Relaxed crystal structures

V4Ge2C (Pbam), relaxed in r2SCAN:
{"group": "Pbam", "cell": {"a": 6.539, "b": 9.124, "c": 3.006}, "sites": [["V", "4g", 0.1759, 0.0794, 0], ["V", "4h", 0.1367, 0.8024, 0.5], ["Ge", "4g", 0.0662, 0.3629, 0], ["C", "2b", 0, 0, 0.5]]}

V3GaC (Cmcm), relaxed in r2SCAN:
{"group": "Cmcm", "cell": {"a": 2.971, "b": 10.171, "c": 7.938}, "sites": [["V", "4c", 0, 0.0395, 0.25], ["V", "8f", 0, 0.3719, 0.041], ["Ga", "4c", 0, 0.7456, 0.25], ["C", "4a", 0, 0, 0]]}

V8Ga (I4/mmm), relaxed in r2SCAN:
{"group": "I4/mmm", "cell": {"a": 8.929, "c": 3.059}, "sites": [["V", "8h", 0.3297, 0.3297, 0], ["V", "8i", 0.3357, 0, 0], ["Ga", "2a", 0, 0, 0]]}

V8Ga (C2/m), relaxed in r2SCAN:
{"group": "C2/m", "cell": {"a": 8.975, "b": 4.316, "c": 6.54, "beta": 104.51}, "sites": [["Ga", "2a", 0, 0, 0], ["V", "4i", 0.3284, 0, 0.0016], ["V", "4i", 0.2309, 0, 0.3459], ["V", "4i", 0.5554, 0, 0.3297], ["V", "4i", 0.891, 0, 0.3406]]}

V7Ga (F4132), relaxed in r2SCAN:
{"group": "F4_132", "cell": {"a": 9.498}, "sites": [["Ga", "8a", 0, 0, 0], ["V", "8b", 0.5, 0.5, 0.5], ["V", "48g", 0.125, -0.0019, 0.2519]]}

HeV8C8 (F-43m), no spin, relaxed in r2SCAN:
{"group": "F-43m", "cell": {"a": 8.428}, "sites": [["He", "4a", 0, 0, 0], ["V", "16e", 0.1356, 0.1356, 0.1356], ["V", "16e", 0.6258, 0.6258, 0.6258], ["C", "16e", 0.8674, 0.8674, 0.8674], ["C", "16e", 0.3754, 0.3754, 0.3754]]}

HeV8C8 (Imm2), no spin, relaxed in r2SCAN:
{"group": "Imm2", "cell": {"a": 5.767, "b": 5.785, "c": 9.15}, "sites": [["He", "2a", 0, 0, 0], ["V", "2a", 0, 0, 0.1679], ["V", "2a", 0, 0, 0.5977], ["V", "2b", 0, 0.5, 0.1247], ["V", "2b", 0, 0.5, 0.5948], ["V", "8e", 0.2494, 0.2476, 0.3479], ["C", "2a", 0, 0, 0.3796], ["C", "2a", 0, 0, 0.8122], ["C", "2b", 0, 0.5, 0.3615], ["C", "2b", 0, 0.5, 0.8618], ["C", "8e", 0.2466, 0.2463, 0.1131]]}
